Relaxed crystal structures

Nb3AlC (Pm-3m), relaxed in r2SCAN:
{"group": "Pm-3m", "cell": {"a": 4.289}, "sites": [["Al", "1a", 0, 0, 0], ["C", "1b", 0.5, 0.5, 0.5], ["Nb", "3c", 0, 0.5, 0.5]]}

TiNb5C4 (C2/m), relaxed in r2SCAN:
{"group": "C2/m", "cell": {"a": 10.378, "b": 3.133, "c": 8.869, "beta": 115.25}, "sites": [["Ti", "2a", 0, 0, 0], ["Nb", "2c", 0, 0, 0.5], ["Nb", "4i", 0.3193, 0, 0.1582], ["Nb", "4i", 0.3224, 0, 0.6626], ["C", "4i", 0.6618, 0, 0.081], ["C", "4i", 0.6672, 0, 0.5837]]}
